Relaxed point defects in LiCu3P4Y8O8 (P-3m1)

Each is one defect in a periodic cell, named by the atoms that it adds and removes. Nearby atoms may have rearranged, and its site needn't be the most stable one. Unless it was free, the lattice is the bulk crystal's, which may come from another functional.

Y in place of one O atom (Cu18Li6O47P24Y49, charge +4, atomic moments summing to 0.5 μB), relaxed in r2SCAN:
144
Lattice="11.6312 6.7153 0 0 13.4305 0 0 0 14.1028" pbc="T T T"
O 1.951 7.729 0.671
O 9.674 14.44 0.665
O 3.977 4.422 0.837
O 5.825 7.833 0.831
O 9.648 7.809 0.845
O 7.652 11.137 0.839
O 0.001 11.271 0.839
O 1.985 14.521 0.844
O 5.808 14.549 0.83
O 3.873 11.189 0.985
O 7.758 17.907 0.984
Y 5.83 5.6 1.426
Y 9.699 5.621 1.427
Y 3.869 8.9 1.397
Y 7.736 8.927 1.417
Y 1.935 12.335 1.429
Y 5.8 12.315 1.425
Y 3.895 15.643 1.416
Y 7.764 15.616 1.394
Y 0.002 2.082 1.502
Y 2.197 5.499 1.647
Y 0.001 9.19 1.594
Y 9.435 12.21 1.652
P 0.001 6.704 3.23
Li 3.869 11.174 3.217
Li 7.763 17.891 3.212
P 0.001 0.007 3.535
P 1.953 3.341 3.475
P 3.895 6.708 3.527
Cu 5.819 7.817 3.534
P 1.923 10.046 3.535
P 9.68 10.056 3.477
P 7.739 13.424 3.53
Cu 5.812 14.534 3.531
P 9.712 16.764 3.531
P 7.757 6.71 3.563
Cu 1.919 7.809 3.575
Cu 9.677 7.833 3.576
P 5.798 10.043 3.569
Cu 0.001 11.22 3.647
P 3.88 13.425 3.562
Cu 1.954 14.546 3.576
Cu 9.71 14.525 3.577
P 5.836 16.758 3.566
Cu 3.921 4.44 3.653
Cu 7.708 11.156 3.654
Li 0.001 4.483 3.83
Y 0 2.188 5.645
Y 5.85 5.587 5.641
Y 9.654 5.59 5.634
Y 7.732 8.931 5.636
Y 3.906 8.98 5.631
Y 1.977 12.304 5.636
Y 5.783 12.303 5.643
Y 3.899 15.645 5.635
Y 7.725 15.694 5.631
Y 1.987 5.595 5.655
Y 0.001 8.967 5.681
Y 9.645 12.31 5.653
O 0.001 4.506 6.039
O 3.865 4.475 6.196
O 1.91 7.833 6.181
O 5.811 7.829 6.215
O 9.692 7.833 6.198
O -0.001 11.155 6.205
O 3.875 11.183 6.202
O 7.766 11.191 6.198
O 1.939 14.546 6.199
O 5.821 14.545 6.215
O 9.72 14.55 6.181
O 7.757 17.897 6.201
O 0 2.269 7.897
O 1.914 5.608 7.91
O 5.805 5.596 7.899
O 9.688 5.603 7.888
O 3.873 8.941 7.916
O 7.748 8.95 7.9
O 1.942 12.315 7.89
O 5.825 12.313 7.902
O 9.717 12.324 7.909
O 3.881 15.664 7.897
O 7.756 15.656 7.918
O 0 8.92 8.066
Y 1.994 7.823 8.434
Y 11.63 11.187 8.417
Y 9.638 14.537 8.432
Y 11.629 17.978 8.449
Y 3.891 4.438 8.475
Y 7.731 4.503 8.467
Y 5.854 7.837 8.468
Y 9.646 7.834 8.453
Y 3.898 11.216 8.469
Y 7.739 11.155 8.477
Y 1.983 14.549 8.454
Y 5.773 14.553 8.467
Li -0.001 8.946 10.152
Cu 0 2.189 10.36
Cu 3.927 8.991 10.446
Cu 7.705 15.707 10.434
P 1.935 3.361 10.494
P 5.783 3.384 10.548
P 5.844 10.102 10.548
P 9.695 10.078 10.496
Cu 1.919 5.616 10.578
Cu 5.788 5.611 10.586
Cu 9.682 5.61 10.566
P 3.858 6.733 10.645
P 7.739 6.708 10.554
P 1.955 10.107 10.583
Cu 1.947 12.318 10.566
Cu 5.843 12.332 10.585
Cu 9.712 12.33 10.589
P -0.001 13.414 10.586
P 3.884 13.422 10.554
P 9.674 16.827 10.578
P 7.771 13.448 10.652
Li 3.861 2.236 10.906
Li 7.768 8.953 10.896
P 11.627 13.446 10.867
Y 0.004 4.122 12.404
Y 9.501 14.846 12.446
Y 2.127 8.116 12.45
Y 3.826 4.485 12.728
Y 7.706 4.531 12.695
Y 5.811 7.836 12.681
Y 9.711 7.773 12.7
Y -0.001 11.188 12.682
Y 3.923 11.242 12.696
Y 7.802 11.198 12.729
Y 1.919 14.484 12.701
Y 5.82 14.551 12.679
O 3.853 2.237 13.125
O 7.777 8.951 13.126
O 0.002 2.149 13.348
O 5.807 5.606 13.269
O 3.955 9.052 13.27
O 1.966 12.283 13.271
O 5.821 12.32 13.271
O 11.627 15.659 13.329
O 7.674 15.773 13.269
O 9.665 19.001 13.271
O 1.661 5.245 13.52
O 9.978 11.938 13.533
Y 11.624 13.425 13.991

Y in place of one O atom (Cu18Li6O47P24Y49, charge -2, atomic moments summing to 1 μB), relaxed in r2SCAN:
144
Lattice="11.6312 6.7153 0 0 13.4305 0 0 0 14.1028" pbc="T T T"
O 4.001 4.313 0.808
O 9.679 7.803 0.82
O 1.809 7.897 0.841
O 7.627 11.024 0.812
O 1.948 14.517 0.818
O 9.821 14.612 0.839
O 11.63 17.965 0.836
O 5.944 7.867 0.86
O 5.685 14.586 0.857
O 7.787 4.5 1.02
O 3.843 11.217 1.019
Y 0.002 2.083 1.447
Y 5.767 5.641 1.381
Y 9.71 5.62 1.437
Y 3.899 8.822 1.397
Y 7.791 8.921 1.39
Y 1.921 12.335 1.439
Y 5.867 12.364 1.378
Y 7.737 15.534 1.393
Y 3.838 15.641 1.39
Y 2.33 5.647 1.482
Y 9.297 12.357 1.481
Y 0.005 9.187 1.613
Li -0.001 4.538 2.961
Li 3.895 11.177 3.075
Li 7.738 17.891 3.076
P 0.002 0.02 3.519
P 1.928 3.378 3.516
P 0.004 6.737 3.497
P 3.916 6.722 3.545
Cu 5.848 7.83 3.533
P 9.704 10.094 3.516
P 7.72 13.437 3.545
Cu 5.785 14.549 3.534
Cu 1.945 1.138 3.582
Cu 3.898 4.459 3.624
P 7.775 6.704 3.59
Cu 1.953 7.844 3.56
Cu 9.687 7.857 3.583
P 1.946 10.088 3.587
P 5.806 10.058 3.6
Cu 7.729 11.174 3.62
P 3.864 13.421 3.588
Cu 9.68 14.557 3.555
P 5.826 16.775 3.594
P 9.69 16.804 3.585
Cu 0.001 11.229 3.677
Y 0.001 2.272 5.621
Y 1.914 5.584 5.614
Y 5.849 5.582 5.636
Y 9.657 5.583 5.647
Y 0 8.939 5.643
Y 7.747 8.945 5.627
Y 3.894 8.969 5.647
Y 1.977 12.297 5.648
Y 5.785 12.299 5.636
Y 9.719 12.298 5.613
Y 3.884 15.66 5.628
Y 7.74 15.684 5.647
O 0.001 4.48 6.196
O 3.87 4.475 6.193
O 1.932 7.826 6.206
O 5.819 7.828 6.226
O 9.701 7.831 6.201
O 0 11.185 6.2
O 3.876 11.181 6.227
O 7.761 11.19 6.194
O 1.931 14.544 6.203
O 5.813 14.547 6.225
O 9.697 14.542 6.207
O 7.757 17.895 6.227
O 0 2.233 7.901
O 3.869 2.236 7.886
O 1.937 5.593 7.89
O 5.812 5.586 7.893
O 3.871 8.937 7.909
O 7.76 8.949 7.884
O 1.931 12.295 7.902
O 5.818 12.305 7.889
O 9.694 12.308 7.888
O 7.759 15.652 7.912
O 11.63 15.656 7.905
O 9.699 19.013 7.9
Y 3.883 4.447 8.46
Y 7.746 4.471 8.486
Y 1.917 7.83 8.474
Y 5.849 7.835 8.478
Y 9.659 7.829 8.458
Y 3.885 11.186 8.486
Y 7.745 11.162 8.46
Y 11.63 11.196 8.459
Y 1.97 14.543 8.46
Y 9.711 14.542 8.474
Y 5.78 14.55 8.478
Y 11.629 17.869 8.475
Cu 0 2.185 10.419
P 1.944 3.327 10.519
P 5.799 3.358 10.517
P 7.765 6.708 10.527
Cu 3.91 8.955 10.5
P 9.684 10.04 10.514
P 5.83 10.076 10.508
P 3.856 13.423 10.525
Cu 7.726 15.669 10.497
Cu 1.954 5.58 10.561
Cu 5.835 5.586 10.575
P 3.897 6.703 10.593
P 1.94 10.039 10.568
Cu 1.938 12.273 10.551
Cu 5.792 12.306 10.578
Cu 9.672 12.288 10.56
P 7.728 13.416 10.59
P 11.624 13.383 10.56
P 9.692 16.756 10.568
Cu 9.691 18.994 10.555
P 11.629 20.106 10.582
Li 7.74 8.955 11.046
Li 3.889 15.669 11.047
Li 0 8.87 11.087
Y 11.63 10.934 12.451
Y 2.256 7.861 12.627
Y 9.377 14.562 12.628
Y 7.781 4.502 12.711
Y 3.878 4.607 12.717
Y 5.756 7.774 12.733
Y 9.712 7.779 12.67
Y 0 11.167 12.691
Y 3.846 11.219 12.716
Y 7.744 11.322 12.717
Y 1.913 14.496 12.671
Y 5.874 14.496 12.732
O 0.007 8.89 13.143
O 7.795 8.917 13.086
O 3.835 15.632 13.084
O 5.69 12.269 13.248
O 1.756 5.519 13.313
O 5.94 5.555 13.252
O 11.626 8.883 13.3
O 3.996 9.113 13.293
O 9.872 12.217 13.321
O 1.923 12.294 13.278
O 7.642 15.828 13.294
O 9.703 19.007 13.278
Y 0.002 6.72 14.101

Y in place of one P atom (Cu18Li6O48P23Y49, charge +2, atomic moments summing to 1.5 μB), loosely relaxed in r2SCAN:
144
Lattice="11.6312 6.7153 0 0 13.4305 0 0 0 14.1028" pbc="T T T"
O 3.879 4.478 0.83
O 5.82 7.835 0.831
O 9.663 7.833 0.823
O 1.925 7.859 0.822
O 7.717 11.148 0.767
O 0.001 11.186 0.831
O 11.44 11.303 0.794
O 1.937 14.544 0.827
O 5.799 14.558 0.826
O 9.712 14.604 0.767
O 3.892 11.197 0.978
O 7.755 17.891 0.977
Y 9.492 12.427 1.187
Y 3.87 2.242 1.408
Y 1.993 5.645 1.356
Y 5.81 5.599 1.424
Y 3.884 8.949 1.418
Y 7.733 8.929 1.361
Y 11.615 8.879 1.355
Y 0.011 8.983 1.36
Y 1.933 12.313 1.422
Y 5.828 12.321 1.405
Y 7.751 15.653 1.405
Y 9.698 19.021 1.42
Li 11.274 11.397 2.542
Li 3.925 11.214 3.293
Li 7.757 17.854 3.298
P 7.812 13.397 3.447
Cu 1.908 1.198 3.501
P 5.745 3.34 3.538
Cu 3.791 4.464 3.506
P 3.878 6.717 3.54
P 7.741 6.705 3.524
P 11.629 6.716 3.541
Cu 5.809 7.843 3.534
Cu 9.661 7.794 3.498
Cu 1.957 7.879 3.498
P 1.941 10.088 3.525
P 5.921 10.08 3.53
Cu 7.927 11.139 3.523
P 3.857 13.497 3.538
Cu 9.824 14.43 3.525
Cu 5.863 14.521 3.513
P 9.738 16.698 3.53
Cu 11.623 17.91 3.534
P 0.162 6.579 3.656
P 9.893 9.998 3.656
Y 1.261 3.743 4.16
Y 5.831 5.567 5.627
Y 3.929 9.035 5.647
Y 9.808 12.245 5.643
Y 1.972 12.313 5.627
Y 5.875 12.284 5.631
Y 7.806 15.63 5.63
Y 9.649 18.94 5.647
Y 7.732 8.924 5.662
Y 0.015 8.987 5.662
Y 3.984 15.606 5.665
Y 2.099 5.91 5.84
Y 11.437 8.656 5.844
O 1.93 1.18 6.203
O 0.252 4.328 6.184
O 3.82 4.453 6.202
O 5.809 7.817 6.21
O 0.012 11.205 6.21
O 3.913 11.23 6.161
O 7.818 11.18 6.197
O 5.878 14.513 6.201
O 9.734 14.5 6.196
O 7.739 17.857 6.16
O 9.553 7.699 6.309
O 1.985 8.02 6.309
O 5.805 5.569 7.879
O 3.935 9.003 7.919
O 7.722 8.959 7.942
O 9.809 12.244 7.861
O 1.956 12.333 7.88
O 5.852 12.285 7.881
O 3.928 15.639 7.916
O 7.794 15.649 7.881
O 11.61 15.691 7.942
O 9.679 18.949 7.919
O 1.989 5.71 7.998
O 11.556 8.851 8.002
Y 0.06 4.441 8.497
Y 3.899 4.433 8.502
Y 5.818 7.832 8.485
Y 0.003 11.189 8.485
Y 3.901 11.215 8.469
Y 7.793 11.171 8.472
Y 5.849 14.529 8.483
Y 9.729 14.525 8.471
Y 1.987 14.55 8.503
Y 7.745 17.873 8.469
Y 9.59 7.772 8.583
Y 1.94 7.951 8.582
P 1.929 3.362 10.53
Cu 1.951 5.606 10.541
Cu 11.628 8.937 10.54
Cu 5.811 12.319 10.543
P 7.749 13.432 10.534
Cu 7.745 15.668 10.543
P 5.821 3.361 10.562
Cu 5.814 5.587 10.571
P 0 6.711 10.572
P 3.889 6.727 10.628
P 7.744 6.683 10.569
Cu 3.893 8.969 10.592
P 1.961 10.095 10.569
P 5.811 10.088 10.586
P 9.694 10.072 10.573
Cu 1.945 12.315 10.571
Cu 9.693 12.31 10.573
P 3.875 13.423 10.563
P 9.676 16.782 10.586
Cu 9.687 19.004 10.593
P 11.626 20.128 10.629
Li 7.743 8.934 10.839
Li 0.01 8.971 10.838
Li 3.876 2.238 10.856
Y 7.692 11.189 12.599
Y 11.596 11.211 12.638
Y 9.663 14.604 12.598
Y 3.878 4.505 12.669
Y 7.747 4.472 12.691
Y 1.961 7.83 12.658
Y 5.782 7.813 12.675
Y 9.706 7.815 12.658
Y 0 11.23 12.675
Y 3.877 11.198 12.69
Y 1.914 14.533 12.667
Y 5.824 14.544 12.671
O 3.865 2.244 13.138
O 7.742 8.925 13.129
O 0.018 8.977 13.129
O 9.578 12.377 13.131
O 0.004 2.256 13.242
O 1.925 5.582 13.243
O 5.836 5.579 13.285
O 9.667 5.582 13.284
O 3.876 8.981 13.283
O 1.963 12.299 13.285
O 5.786 12.32 13.266
O 7.731 15.689 13.266

Y in place of one P atom (Cu18Li6O48P23Y49, charge +4), relaxed in r2SCAN:
144
Lattice="11.6312 6.7153 0 0 13.4305 0 0 0 14.1028" pbc="T T T"
O 6.065 14.406 0.741
O 9.436 7.69 0.759
O 5.769 7.814 0.835
O 1.935 8.129 0.757
O 7.822 11.144 0.831
O 9.769 14.515 0.831
O 11.626 17.958 0.835
O 1.982 1.445 0.886
O 3.616 4.278 0.885
O 3.892 11.272 0.939
O 7.692 17.854 0.939
O 0.249 4.335 1.003
Y 4.31 15.42 1.253
Y 1.938 6.127 1.371
Y 11.172 8.689 1.373
Y 7.646 8.919 1.378
Y 3.908 9.074 1.403
Y 5.927 12.233 1.389
Y 7.879 15.611 1.389
Y 11.607 15.781 1.378
Y 9.605 18.94 1.405
Y 5.778 5.578 1.452
Y 9.766 12.269 1.451
Y 1.936 12.354 1.451
Y 1.933 3.361 1.944
P 5.648 3.333 3.456
P 0.083 6.703 3.457
P 3.813 6.71 3.458
P 7.674 6.686 3.543
P 11.6 6.773 3.459
Cu 5.754 7.829 3.545
P 9.743 10.005 3.457
P 5.851 10.069 3.516
P 1.925 10.155 3.543
Cu 7.826 11.155 3.544
Li 3.909 11.289 3.48
P 7.795 13.408 3.533
P 3.812 13.589 3.457
Cu 9.762 14.509 3.543
P 9.713 16.761 3.516
Li 7.688 17.833 3.48
Cu 11.608 17.964 3.545
Cu 9.593 7.768 3.645
Cu 1.947 7.951 3.645
Cu 5.864 14.52 3.621
Cu 1.863 1.291 3.689
Cu 3.695 4.456 3.688
Li 0.132 4.399 4.016
Y 5.821 5.601 5.665
Y 1.978 5.678 5.704
Y 7.718 8.934 5.664
Y 11.579 8.879 5.704
Y 0 8.994 5.665
Y 3.885 9.012 5.665
Y 1.937 12.304 5.666
Y 5.859 12.308 5.673
Y 9.679 12.32 5.668
Y 7.778 15.633 5.672
Y 3.88 15.667 5.67
Y 9.646 18.99 5.664
O 0.052 4.447 6.011
O 3.902 11.242 6.139
O 7.723 17.861 6.138
O 1.925 1.117 6.17
O 3.872 4.489 6.169
O 5.784 7.838 6.202
O 9.662 7.809 6.192
O 1.946 7.873 6.193
O 7.78 11.169 6.206
O 9.726 14.54 6.205
O 5.808 14.554 6.182
O 11.613 17.932 6.202
O 3.857 2.25 7.912
O 1.931 5.593 7.916
O 5.81 5.59 7.894
O 9.656 5.592 7.893
O 7.746 8.928 7.921
O 0.019 8.972 7.922
O 3.862 8.988 7.894
O 11.628 8.961 7.916
O 1.941 12.32 7.895
O 5.849 12.321 7.892
O 9.746 12.281 7.879
O 7.763 15.636 7.892
Y 0.008 4.472 8.478
Y 3.893 4.457 8.498
Y 5.806 7.846 8.49
Y 9.657 7.826 8.499
Y 1.929 7.868 8.5
Y 3.895 11.217 8.477
Y 7.767 11.155 8.491
Y 1.964 14.546 8.498
Y 5.794 14.563 8.489
Y 9.731 14.557 8.491
Y 7.741 17.88 8.477
Y 11.616 17.909 8.49
Cu 9.678 5.586 10.541
Cu 3.879 8.972 10.541
P 5.805 10.081 10.518
Cu 5.84 12.306 10.531
P 3.889 13.419 10.534
Cu 7.771 15.652 10.531
P 5.832 16.783 10.534
P 9.679 16.793 10.519
Cu 0.004 2.235 10.569
Cu 1.944 5.595 10.57
Cu 5.799 5.579 10.567
P 0.011 6.708 10.558
P 3.875 6.723 10.592
P 7.727 6.684 10.579
P 11.622 6.713 10.592
P 1.952 10.111 10.579
P 9.704 10.067 10.558
Cu 1.944 12.334 10.567
Cu 9.727 12.291 10.564
P 7.795 13.407 10.591
P 1.94 3.356 10.656
Li 7.728 8.948 10.776
Li 11.623 15.694 10.773
Li 3.915 15.647 10.987
Y 9.61 7.756 12.584
Y 1.965 7.946 12.583
Y 5.972 14.461 12.564
Y 1.89 1.146 12.689
Y 0.044 4.452 12.683
Y 3.83 4.505 12.688
Y 5.758 7.814 12.67
Y 3.894 11.242 12.671
Y 7.803 11.175 12.666
Y 9.732 14.516 12.665
Y 7.72 17.869 12.671
Y 11.619 17.969 12.67
O 7.69 8.949 13.126
O 4.03 15.581 13.106
O 11.603 15.728 13.126
O 5.856 12.235 13.244
O 7.842 15.673 13.244
O 5.721 5.528 13.339
O 1.929 5.757 13.288
O 11.487 8.883 13.29
O 3.919 9.042 13.252
O 9.82 12.238 13.332
O 1.951 12.427 13.339
O 9.637 18.947 13.254

Y in place of one P atom (Cu18Li6O48P23Y49, charge -2), relaxed in r2SCAN:
144
Lattice="11.6312 6.7153 0 0 13.4305 0 0 0 14.1028" pbc="T T T"
O 4.007 4.519 0.79
O 9.625 7.719 0.792
O 2.004 7.948 0.79
O 5.851 7.862 0.843
O 7.58 11.081 0.79
O 1.966 14.415 0.791
O 9.701 14.756 0.79
O 11.624 17.861 0.842
O 5.549 14.704 0.87
O 7.749 4.502 0.994
O 3.852 11.184 0.996
Y 9.229 12.578 1.227
Y 0.011 8.919 1.345
Y 7.788 8.962 1.347
Y 5.833 5.623 1.444
Y 2.201 5.763 1.365
Y 11.617 8.642 1.366
Y 3.931 8.974 1.436
Y 1.921 12.281 1.443
Y 5.824 12.455 1.36
Y 7.633 15.59 1.361
Y 9.7 18.968 1.434
Y 3.625 2.384 1.498
O 1.32 3.715 1.673
Li 11.36 11.348 1.746
Li 3.916 11.227 3.261
Li 7.743 17.857 3.266
P 0.052 6.585 3.38
P 9.833 10.089 3.381
P 3.913 6.765 3.548
Cu 1.915 7.843 3.526
Cu 9.672 7.847 3.526
Cu 5.843 7.862 3.529
Cu 7.844 11.184 3.505
P 7.723 13.447 3.519
Cu 9.741 14.477 3.504
Cu 5.765 14.579 3.523
Cu 11.621 17.866 3.528
P 11.605 20.087 3.548
P 5.723 3.4 3.581
P 7.766 6.716 3.58
P 1.944 10.06 3.579
P 5.885 10.093 3.584
P 3.795 13.489 3.582
P 9.707 16.718 3.585
Cu 1.842 1.248 3.72
Cu 3.716 4.493 3.723
Y 0.932 3.94 3.782
Y 3.856 2.25 5.631
Y 7.729 8.942 5.64
Y 3.919 9.012 5.631
Y 5.834 12.318 5.616
Y 9.775 12.263 5.573
Y 7.755 15.648 5.617
Y 11.628 15.694 5.64
Y 9.663 18.959 5.631
Y 5.881 5.593 5.66
Y 1.972 12.254 5.66
Y 2.189 5.81 5.809
Y 11.569 8.628 5.81
O 0.279 4.313 6.004
O 5.825 7.842 6.229
O 3.916 11.206 6.198
O 7.836 11.19 6.173
O 5.822 14.545 6.213
O 9.734 14.479 6.173
O 7.762 17.865 6.198
O 11.628 17.893 6.229
O 3.972 4.526 6.3
O 9.599 7.759 6.277
O 1.956 7.951 6.277
O 1.942 14.442 6.3
O 9.827 12.232 7.798
O 5.881 5.62 7.934
O 3.905 8.972 7.915
O 7.735 8.975 7.911
O 1.951 12.242 7.933
O 5.864 12.296 7.874
O 7.793 15.633 7.874
O 3.878 15.666 7.915
O 11.601 15.674 7.911
O 9.689 18.99 7.915
O 1.982 5.648 7.972
O 11.606 8.889 7.973
Y 0.068 4.437 8.456
Y 3.933 4.437 8.537
Y 5.835 7.86 8.496
Y 3.911 11.19 8.48
Y 7.804 11.172 8.455
Y 1.997 14.52 8.538
Y 9.734 14.512 8.455
Y 5.811 14.553 8.461
Y 7.77 17.877 8.479
Y 11.619 17.878 8.495
Y 9.618 7.819 8.55
Y 1.912 7.905 8.55
P 1.936 3.358 10.52
P 5.813 3.373 10.531
P 0 6.701 10.513
P 9.705 10.078 10.513
P 3.861 13.423 10.531
Cu 0.004 2.228 10.56
Cu 1.949 5.597 10.56
Cu 5.84 5.61 10.561
P 3.892 6.727 10.61
P 7.766 6.73 10.563
Cu 3.891 8.967 10.575
P 1.931 10.054 10.562
P 5.818 10.094 10.557
Cu 1.938 12.282 10.561
Cu 5.801 12.328 10.553
Cu 9.69 12.312 10.593
P 7.741 13.436 10.55
Cu 7.733 15.673 10.551
P 9.675 16.774 10.557
Cu 9.688 19.007 10.575
P 11.628 20.126 10.611
Li 7.763 8.996 11.005
Li 11.598 15.639 11.007
Li 3.882 15.665 10.985
Y 3.903 4.515 12.668
Y 7.747 4.53 12.698
Y 1.974 7.833 12.661
Y 5.802 7.837 12.689
Y 9.712 7.803 12.663
Y 3.826 11.17 12.7
Y 11.597 11.212 12.676
Y 7.664 11.35 12.681
Y 1.916 14.507 12.669
Y 9.509 14.547 12.682
Y 11.622 17.917 12.688
Y 5.848 14.531 12.76
O 3.777 2.294 13.068
O 0.014 8.945 13.088
O 7.769 8.944 13.089
O 9.713 12.298 13.13
O -0.001 2.212 13.248
O 1.963 5.608 13.248
O 5.603 12.318 13.236
O 7.641 15.848 13.236
O 5.863 5.638 13.267
O 3.919 8.974 13.268
O 1.926 12.249 13.267
O 9.694 18.979 13.268

Y in place of one P atom (Cu18Li6O48P23Y49, charge -4, atomic moments summing to 1.3 μB), relaxed in r2SCAN:
144
Lattice="11.6312 6.7153 0 0 13.4305 0 0 0 14.1028" pbc="T T T"
O 10.91 10.855 0.646
O 3.954 4.407 0.844
O 9.661 7.749 0.793
O 5.938 7.895 0.839
O 1.906 7.983 0.821
O 7.651 11.063 0.765
O 0.012 11.181 0.836
O 1.946 14.512 0.822
O 5.633 14.636 0.841
O 9.752 14.713 0.774
O 7.773 4.504 1.005
O 3.858 11.196 1.012
Y 9.337 12.516 1.149
Y 11.581 8.822 1.349
Y 7.823 8.954 1.341
Y 5.79 5.653 1.426
Y 2.301 5.787 1.429
Y 3.927 8.905 1.421
Y 0.015 8.975 1.369
Y 5.892 12.403 1.357
Y 7.676 15.562 1.362
Y 9.723 18.997 1.439
Y 3.789 2.262 1.457
Y 1.93 12.332 1.458
Li 11.305 11.395 2.222
Li 7.742 17.858 3.132
Li 3.932 11.233 3.151
P 0.06 6.642 3.427
P 5.76 3.362 3.544
P 3.999 6.795 3.522
Cu 9.695 7.8 3.525
Cu 5.903 7.913 3.52
Cu 0.018 11.16 3.534
Cu 7.908 11.175 3.474
P 0.01 13.39 3.531
P 7.761 13.427 3.476
Cu 9.741 14.5 3.486
Cu 1.825 1.392 3.593
Cu 3.763 4.481 3.587
P 7.781 6.704 3.562
Cu 1.96 7.833 3.567
P 9.85 10.025 3.569
P 1.973 10.061 3.565
P 5.919 10.136 3.556
P 3.77 13.51 3.559
Cu 5.786 14.53 3.559
P 9.716 16.742 3.558
Y 0.956 4.137 4.193
Y 3.795 2.283 5.622
Y 0.002 8.958 5.634
Y 3.969 8.983 5.637
Y 7.81 8.979 5.643
Y 1.993 12.247 5.64
Y 5.822 12.309 5.622
Y 9.695 12.276 5.638
Y 7.75 15.668 5.612
Y 9.687 18.941 5.627
Y 5.939 5.637 5.671
Y 2.566 5.873 5.814
Y 11.581 8.617 5.819
O 5.932 7.903 6.222
O 1.943 8.011 6.244
O 11.437 10.934 6.169
O 0.012 11.166 6.218
O 3.93 11.201 6.195
O 7.772 11.213 6.221
O 5.843 14.528 6.191
O 9.705 14.521 6.184
O 7.796 17.864 6.202
O 4.19 4.419 6.336
O 9.618 7.704 6.293
O 1.937 14.372 6.307
O 1.967 5.599 7.933
O 3.939 8.99 7.922
O 7.792 8.986 7.933
O 1.959 12.203 7.937
O 5.84 12.303 7.895
O 9.73 12.308 7.88
O 3.875 15.627 7.919
O 7.77 15.644 7.882
O 11.61 15.661 7.909
O 9.714 18.962 7.926
O 5.968 5.659 7.955
O 11.622 8.814 8.006
Y 0.032 4.426 8.413
Y 5.802 14.548 8.441
Y 3.959 4.415 8.539
Y 1.935 7.872 8.503
Y 5.861 7.862 8.481
Y 0.01 11.137 8.489
Y 3.911 11.181 8.48
Y 7.787 11.181 8.492
Y 2.007 14.498 8.528
Y 9.726 14.531 8.467
Y 7.79 17.877 8.485
Y 9.634 7.792 8.554
Cu 0.013 2.209 10.531
P 1.948 3.343 10.528
P 5.815 3.371 10.524
Cu 1.95 5.577 10.53
P 0.021 6.701 10.495
P 9.71 10.073 10.538
Cu 7.732 15.677 10.536
Cu 5.84 5.607 10.575
P 3.885 6.705 10.632
P 7.778 6.713 10.582
Cu 3.895 8.944 10.583
P 1.948 10.04 10.565
P 5.824 10.076 10.559
Cu 1.955 12.268 10.558
Cu 5.797 12.313 10.553
Cu 9.703 12.321 10.599
P 0.01 13.384 10.606
P 3.869 13.422 10.553
P 7.734 13.44 10.554
P 9.691 16.757 10.562
Cu 9.7 18.985 10.576
Li 0.004 8.914 11.02
Li 7.763 8.972 11.034
Li 3.899 15.669 11.024
Y 3.862 4.545 12.724
Y 7.761 4.524 12.717
Y 2.001 7.774 12.715
Y 5.767 7.803 12.719
Y 9.728 7.781 12.654
Y 11.556 11.127 12.684
Y 0.015 11.205 12.689
Y 3.829 11.175 12.721
Y 7.687 11.346 12.654
Y 1.937 14.501 12.674
Y 5.898 14.497 12.734
Y 9.531 14.578 12.657
O 3.826 2.269 13.094
O 7.785 8.924 13.078
O 0.027 8.966 13.085
O 9.72 12.398 13.053
O 0.041 2.107 13.188
O 5.641 12.272 13.234
O 7.663 15.845 13.242
O 5.884 5.579 13.277
O 3.91 9.013 13.273
O 1.941 12.281 13.293
O 9.709 18.981 13.276
O 1.815 5.513 13.354
